Relaxed structures: Cmmm Ta5B6(010) on P63/mmc Ru(0001)

3 cells of Ta5B6(010) on 5 of Ru(0001), with [10-1] along [1-100]; the film is strained by +4.0% and −1.9% in the plane and −0.2% along its normal. The learned potential PET-MAD placed the film on the substrate, for up to three pairs of terminations. DFT then relaxed up to 6 Å on each side of the interface, with the rest of the substrate held and the rest of the film rigid, and the same atoms of each slab alone.

The interface (36 B, 30 Ru and 30 Ta atoms), relaxed in r2SCAN+rVV10:
96
Lattice="0 4.6751 0 -6.7479 -2.3375 0 0 0 48" pbc="T T F"
Ru -6.747 -0.78 7.295
Ru -4.048 -0.78 7.295
Ru -5.397 1.557 7.295
Ru -2.698 1.557 7.295
Ru -1.349 3.895 7.295
Ru -5.398 -1.558 9.347
Ru -4.049 0.779 9.347
Ru -1.349 0.779 9.347
Ru -2.699 3.117 9.347
Ru 0 3.117 9.347
Ru -4.049 -0.78 11.498
Ru -5.399 1.557 11.498
Ru -2.7 1.557 11.498
Ru -0.001 1.557 11.498
Ru -1.35 3.895 11.498
Ru -5.412 -1.562 13.639
Ru -4.05 0.776 13.636
Ru -1.358 0.776 13.646
Ru -2.717 3.116 13.624
Ru -0.003 3.12 13.618
Ru -0.011 1.545 15.725
Ru -2.7 1.568 15.731
Ru -4.079 -0.766 15.76
Ru -5.373 1.566 15.769
Ru -1.375 3.899 15.762
Ru -6.743 0.805 17.789
Ru -2.744 3.181 17.848
Ru -3.993 0.828 17.944
Ru -5.503 -1.55 17.968
Ru -1.335 0.776 17.965
B -2.459 1.853 19.434
B -4.62 -0.438 19.486
B -0.142 4.364 19.467
Ta -0.153 1.943 20.325
Ta -2.41 -0.389 20.352
Ta -4.66 1.94 20.363
B -4.657 -0.403 21.213
B -2.406 1.942 21.203
B -0.166 4.28 21.21
B -5.79 0.78 22.209
B -1.286 0.78 22.199
B -3.526 3.097 22.21
Ta -5.782 -1.558 22.926
Ta -3.537 0.767 22.927
Ta -1.284 3.112 22.933
Ta -5.784 0.775 24.728
Ta -1.286 0.775 24.728
Ta -3.535 3.112 24.728
B -5.783 -1.564 25.447
B -3.534 0.774 25.447
B -1.285 3.111 25.447
B -2.409 -0.394 26.524
B -4.659 1.944 26.524
B -0.16 1.944 26.524
Ta -4.659 -0.395 27.241
Ta -2.409 1.943 27.241
Ta -0.16 4.281 27.241
Ta -2.41 -0.395 29.041
Ta -4.659 1.943 29.041
Ta -0.161 1.943 29.041
B -4.659 -0.396 29.758
B -2.409 1.941 29.758
B -0.16 4.279 29.758
B -5.783 0.774 30.736
B -1.284 0.774 30.736
B -3.533 3.112 30.736
Ta -5.782 -1.563 31.624
Ta -3.533 0.775 31.624
Ta -1.283 3.113 31.624
B -5.783 0.775 32.514
B -1.284 0.775 32.514
B -3.533 3.112 32.514
B -4.659 -0.394 33.492
B -2.41 1.944 33.492
B -0.16 4.281 33.492
Ta -2.409 -0.395 34.208
Ta -4.659 1.943 34.208
Ta -0.16 1.943 34.208
Ta -4.66 -0.396 36.005
Ta -2.411 1.942 36.005
Ta -0.161 4.279 36.005
B -2.41 -0.396 36.705
B -4.66 1.941 36.705
B -0.161 1.941 36.705
B -5.784 -1.565 37.815
B -3.534 0.772 37.815
B -1.285 3.11 37.815
Ta -5.782 0.771 38.471
Ta -1.284 0.771 38.471
Ta -3.533 3.108 38.471
Ta -5.781 -1.566 40.375
Ta -3.532 0.772 40.375
Ta -1.283 3.109 40.375
B -5.781 0.772 40.743
B -1.282 0.772 40.743
B -3.532 3.11 40.743

The strained slab of Cmmm Ta5B6(010) alone (36 B and 30 Ta atoms), relaxed in r2SCAN+rVV10:
66
Lattice="0 4.6751 0 -6.7479 -2.3375 0 0 0 34.56" pbc="T T F"
B -4.682 -0.37 6.682
B -2.433 1.967 6.682
B -0.184 4.305 6.682
Ta -2.433 -0.371 7.405
Ta -4.683 1.966 7.406
Ta -0.184 1.967 7.406
B -4.682 -0.371 8.379
B -2.433 1.967 8.379
B -0.184 4.304 8.379
B -5.807 0.798 9.348
B -1.308 0.798 9.348
B -3.558 3.136 9.348
Ta -5.807 -1.54 10.066
Ta -3.558 0.798 10.066
Ta -1.308 3.135 10.066
Ta -5.807 0.798 11.857
Ta -1.308 0.798 11.857
Ta -3.557 3.136 11.857
B -5.806 -1.54 12.576
B -3.557 0.797 12.576
B -1.307 3.135 12.576
B -2.432 -0.37 13.653
B -4.681 1.967 13.653
B -0.183 1.967 13.653
Ta -4.681 -0.371 14.371
Ta -2.432 1.966 14.371
Ta -0.183 4.304 14.371
Ta -2.433 -0.371 16.17
Ta -4.682 1.966 16.17
Ta -0.183 1.966 16.17
B -4.681 -0.373 16.887
B -2.432 1.965 16.887
B -0.182 4.302 16.887
B -5.805 0.797 17.865
B -1.307 0.797 17.865
B -3.556 3.135 17.865
Ta -5.804 -1.539 18.753
Ta -3.555 0.798 18.753
Ta -1.306 3.136 18.753
B -5.805 0.798 19.643
B -1.307 0.798 19.643
B -3.556 3.136 19.643
B -4.681 -0.371 20.621
B -2.432 1.967 20.621
B -0.183 4.305 20.621
Ta -2.432 -0.371 21.338
Ta -4.681 1.966 21.338
Ta -0.182 1.966 21.338
Ta -4.682 -0.372 23.134
Ta -2.433 1.965 23.134
Ta -0.184 4.303 23.134
B -2.433 -0.373 23.834
B -4.682 1.964 23.834
B -0.184 1.964 23.834
B -5.806 -1.542 24.944
B -3.557 0.796 24.944
B -1.308 3.133 24.944
Ta -5.805 0.794 25.601
Ta -1.306 0.794 25.601
Ta -3.556 3.131 25.601
Ta -5.804 -1.542 27.505
Ta -3.555 0.795 27.505
Ta -1.305 3.133 27.505
B -5.804 0.796 27.872
B -1.305 0.796 27.872
B -3.554 3.133 27.872

The interface (36 B, 30 Ru and 30 Ta atoms), relaxed in r2SCAN+rVV10:
96
Lattice="0 4.6751 0 -6.7479 -2.3375 0 0 0 48" pbc="T T F"
Ru -6.747 -0.78 7.33
Ru -4.048 -0.78 7.33
Ru -5.397 1.557 7.33
Ru -2.698 1.557 7.33
Ru -1.349 3.895 7.33
Ru -5.398 -1.558 9.382
Ru -4.049 0.779 9.382
Ru -1.349 0.779 9.382
Ru -2.699 3.117 9.382
Ru 0 3.117 9.382
Ru -4.049 -0.78 11.534
Ru -5.399 1.557 11.534
Ru -2.7 1.557 11.534
Ru -0.001 1.557 11.534
Ru -1.35 3.895 11.534
Ru -5.402 -1.565 13.66
Ru -4.056 0.767 13.676
Ru -1.36 0.775 13.665
Ru -2.696 3.11 13.666
Ru -0.001 3.103 13.675
Ru -4.035 -0.785 15.807
Ru -5.4 1.544 15.763
Ru -2.722 1.553 15.773
Ru -0.018 1.554 15.808
Ru -1.328 3.888 15.774
Ru -5.404 -1.543 17.866
Ru -1.403 0.84 17.912
Ru -2.65 3.176 17.907
Ru -6.697 0.759 17.995
Ru -4.098 0.761 17.993
B -5.386 1.833 19.572
B -3.133 -0.368 19.666
B -0.882 1.962 19.67
Ta -3.123 1.934 20.221
Ta -0.895 4.271 20.225
Ta -5.383 -0.408 20.255
Ta -3.135 -0.399 22.067
Ta -5.383 1.921 22.063
Ta -0.883 1.938 22.065
B -5.383 -0.414 22.77
B -3.134 1.938 22.767
B -0.883 4.275 22.767
B -6.509 0.767 23.759
B -2.006 0.766 23.762
B -4.259 3.1 23.761
Ta -6.508 -1.573 24.658
Ta -4.258 0.764 24.654
Ta -2.009 3.105 24.658
B -6.508 0.765 25.536
B -2.009 0.765 25.536
B -4.258 3.103 25.536
B -5.384 -0.403 26.514
B -3.135 1.934 26.514
B -0.885 4.272 26.514
Ta -3.134 -0.404 27.231
Ta -5.384 1.934 27.231
Ta -0.885 1.934 27.231
Ta -5.385 -0.403 29.03
Ta -3.135 1.934 29.03
Ta -0.886 4.272 29.03
B -3.135 -0.404 29.749
B -5.384 1.933 29.749
B -0.885 1.933 29.749
B -6.508 -1.572 30.825
B -4.259 0.766 30.825
B -2.01 3.103 30.825
Ta -6.508 0.765 31.543
Ta -2.01 0.765 31.543
Ta -4.259 3.102 31.543
Ta -6.509 -1.573 33.342
Ta -4.26 0.765 33.342
Ta -2.01 3.102 33.342
B -6.508 0.763 34.059
B -2.01 0.763 34.059
B -4.259 3.101 34.059
B -5.383 -0.404 35.038
B -3.134 1.933 35.038
B -0.884 4.271 35.038
Ta -3.133 -0.403 35.926
Ta -5.382 1.934 35.926
Ta -0.884 1.934 35.926
B -5.383 -0.404 36.797
B -3.134 1.933 36.797
B -0.885 4.271 36.797
B -6.508 0.764 37.818
B -2.009 0.764 37.818
B -4.259 3.102 37.818
Ta -6.506 -1.574 38.468
Ta -4.257 0.763 38.468
Ta -2.008 3.101 38.468
Ta -6.506 0.763 40.359
Ta -2.007 0.763 40.359
Ta -4.257 3.101 40.359
B -6.506 -1.574 40.735
B -4.257 0.764 40.735
B -2.007 3.102 40.735

The strained slab of Cmmm Ta5B6(010) alone (36 B and 30 Ta atoms), relaxed in r2SCAN+rVV10:
66
Lattice="0 4.6751 0 -6.7479 -2.3375 0 0 0 34.56" pbc="T T F"
B -3.132 -0.401 6.735
B -5.382 1.937 6.735
B -0.883 1.937 6.735
Ta -5.382 -0.401 7.162
Ta -3.132 1.937 7.162
Ta -0.883 4.274 7.162
Ta -3.132 -0.401 9.077
Ta -5.382 1.937 9.077
Ta -0.883 1.937 9.077
B -5.382 -0.401 9.717
B -3.132 1.937 9.717
B -0.883 4.274 9.717
B -6.506 0.768 10.752
B -2.008 0.768 10.752
B -4.257 3.106 10.752
Ta -6.506 -1.57 11.645
Ta -4.257 0.768 11.645
Ta -2.008 3.106 11.645
B -6.506 0.768 12.525
B -2.008 0.768 12.525
B -4.257 3.106 12.525
B -5.382 -0.401 13.503
B -3.133 1.937 13.503
B -0.884 4.275 13.503
Ta -3.133 -0.401 14.219
Ta -5.382 1.936 14.219
Ta -0.883 1.936 14.219
Ta -5.383 -0.401 16.018
Ta -3.134 1.937 16.018
Ta -0.884 4.274 16.018
B -3.133 -0.402 16.737
B -5.382 1.936 16.737
B -0.884 1.936 16.737
B -6.507 -1.569 17.814
B -4.258 0.769 17.814
B -2.008 3.106 17.814
Ta -6.507 0.768 18.532
Ta -2.008 0.768 18.532
Ta -4.258 3.105 18.532
Ta -6.507 -1.57 20.331
Ta -4.258 0.768 20.331
Ta -2.009 3.105 20.331
B -6.507 0.766 21.048
B -2.008 0.766 21.048
B -4.258 3.103 21.048
B -5.382 -0.401 22.026
B -3.132 1.936 22.026
B -0.883 4.274 22.026
Ta -3.131 -0.4 22.914
Ta -5.381 1.937 22.914
Ta -0.882 1.937 22.914
B -5.382 -0.402 23.785
B -3.132 1.936 23.785
B -0.883 4.273 23.785
B -6.506 0.767 24.806
B -2.008 0.767 24.806
B -4.257 3.105 24.806
Ta -6.505 -1.571 25.457
Ta -4.256 0.766 25.457
Ta -2.006 3.104 25.457
Ta -6.505 0.766 27.348
Ta -2.006 0.766 27.348
Ta -4.255 3.104 27.348
B -6.504 -1.571 27.724
B -4.255 0.767 27.724
B -2.006 3.104 27.724

The interface (36 B, 30 Ru and 30 Ta atoms), relaxed in r2SCAN+rVV10:
96
Lattice="0 4.6751 0 -6.7479 -2.3375 0 0 0 48" pbc="T T F"
Ru -6.747 -0.78 7.178
Ru -4.048 -0.78 7.178
Ru -5.397 1.557 7.178
Ru -2.698 1.557 7.178
Ru -1.349 3.895 7.178
Ru -5.398 -1.558 9.23
Ru -4.049 0.779 9.23
Ru -1.349 0.779 9.23
Ru -2.699 3.117 9.23
Ru 0 3.117 9.23
Ru -4.049 -0.78 11.381
Ru -5.399 1.557 11.381
Ru -2.7 1.557 11.381
Ru -0.001 1.557 11.381
Ru -1.35 3.895 11.381
Ru -5.404 -1.565 13.509
Ru -4.058 0.768 13.523
Ru -1.362 0.776 13.514
Ru -2.697 3.112 13.512
Ru -0.001 3.106 13.523
Ru -5.4 1.543 15.612
Ru -2.726 1.554 15.622
Ru -1.33 3.888 15.621
Ru -4.037 -0.785 15.656
Ru -0.02 1.554 15.654
Ru -5.41 -1.545 17.714
Ru -6.702 0.761 17.831
Ru -4.102 0.761 17.842
Ru -1.411 0.836 17.755
Ru -2.651 3.176 17.759
B -5.386 1.833 19.419
B -3.138 -0.368 19.511
B -0.89 1.962 19.51
Ta -5.388 -0.407 20.105
Ta -3.126 1.932 20.079
Ta -0.896 4.268 20.071
Ta -3.137 -0.401 21.911
Ta -5.388 1.925 21.91
Ta -0.885 1.937 21.912
B -5.385 -0.413 22.609
B -3.139 1.938 22.607
B -0.887 4.274 22.607
B -6.512 0.764 23.708
B -2.006 0.764 23.711
B -4.262 3.097 23.708
Ta -6.508 -1.576 24.42
Ta -4.26 0.762 24.415
Ta -2.013 3.103 24.419
Ta -6.51 0.764 26.218
Ta -2.011 0.764 26.218
Ta -4.26 3.101 26.218
B -6.509 -1.576 26.935
B -4.26 0.762 26.935
B -2.01 3.1 26.935
B -3.135 -0.405 27.913
B -5.384 1.932 27.913
B -0.885 1.932 27.913
Ta -5.383 -0.404 28.802
Ta -3.134 1.933 28.802
Ta -0.884 4.271 28.802
B -3.135 -0.405 29.691
B -5.384 1.933 29.691
B -0.885 1.933 29.691
B -6.509 -1.573 30.669
B -4.26 0.764 30.669
B -2.011 3.102 30.669
Ta -6.509 0.764 31.386
Ta -2.01 0.764 31.386
Ta -4.26 3.101 31.386
Ta -6.51 -1.573 33.184
Ta -4.261 0.764 33.184
Ta -2.011 3.102 33.184
B -6.509 0.763 33.904
B -2.01 0.763 33.904
B -4.26 3.101 33.904
B -5.385 -0.404 34.98
B -3.135 1.933 34.98
B -0.886 4.271 34.98
Ta -3.135 -0.405 35.698
Ta -5.384 1.932 35.698
Ta -0.886 1.932 35.698
Ta -5.386 -0.407 37.498
Ta -3.136 1.931 37.498
Ta -0.887 4.268 37.498
B -3.137 -0.406 38.215
B -5.386 1.931 38.215
B -0.887 1.931 38.215
B -6.511 -1.576 39.172
B -4.262 0.762 39.172
B -2.012 3.099 39.172
Ta -6.511 0.761 40.14
Ta -2.012 0.761 40.14
Ta -4.262 3.099 40.14
B -6.509 -1.571 40.868
B -4.26 0.767 40.868
B -2.01 3.104 40.868

The strained slab of Cmmm Ta5B6(010) alone (36 B and 30 Ta atoms), relaxed in r2SCAN+rVV10:
66
Lattice="0 4.6751 0 -6.7479 -2.3375 0 0 0 34.56" pbc="T T F"
B -3.142 -0.399 6.611
B -5.391 1.938 6.611
B -0.893 1.938 6.611
Ta -5.391 -0.399 7.038
Ta -3.142 1.938 7.038
Ta -0.893 4.276 7.038
Ta -3.142 -0.399 8.953
Ta -5.391 1.939 8.952
Ta -0.893 1.939 8.952
B -5.391 -0.399 9.573
B -3.142 1.938 9.573
B -0.893 4.276 9.573
B -6.516 0.77 10.727
B -2.018 0.77 10.727
B -4.267 3.108 10.727
Ta -6.516 -1.568 11.418
Ta -4.267 0.77 11.418
Ta -2.018 3.107 11.418
Ta -6.516 0.77 13.224
Ta -2.018 0.77 13.224
Ta -4.267 3.108 13.224
B -6.516 -1.569 13.941
B -4.266 0.769 13.941
B -2.017 3.106 13.941
B -3.141 -0.399 14.919
B -5.391 1.939 14.919
B -0.892 1.939 14.919
Ta -5.39 -0.398 15.807
Ta -3.14 1.94 15.807
Ta -0.891 4.277 15.807
B -3.141 -0.398 16.697
B -5.391 1.94 16.697
B -0.892 1.94 16.697
B -6.516 -1.567 17.675
B -4.267 0.771 17.675
B -2.018 3.109 17.675
Ta -6.516 0.77 18.391
Ta -2.017 0.77 18.391
Ta -4.266 3.108 18.391
Ta -6.517 -1.567 20.19
Ta -4.268 0.771 20.19
Ta -2.018 3.108 20.19
B -6.516 0.77 20.909
B -2.017 0.77 20.909
B -4.267 3.107 20.909
B -5.391 -0.397 21.986
B -3.142 1.94 21.986
B -0.893 4.278 21.986
Ta -3.142 -0.398 22.704
Ta -5.391 1.939 22.704
Ta -0.893 1.939 22.704
Ta -5.392 -0.4 24.504
Ta -3.143 1.937 24.504
Ta -0.894 4.275 24.504
B -3.144 -0.399 25.221
B -5.393 1.938 25.221
B -0.894 1.938 25.221
B -6.518 -1.569 26.178
B -4.269 0.768 26.178
B -2.019 3.106 26.178
Ta -6.518 0.768 27.146
Ta -2.019 0.768 27.146
Ta -4.269 3.106 27.146
B -6.516 -1.564 27.873
B -4.267 0.774 27.873
B -2.017 3.111 27.873
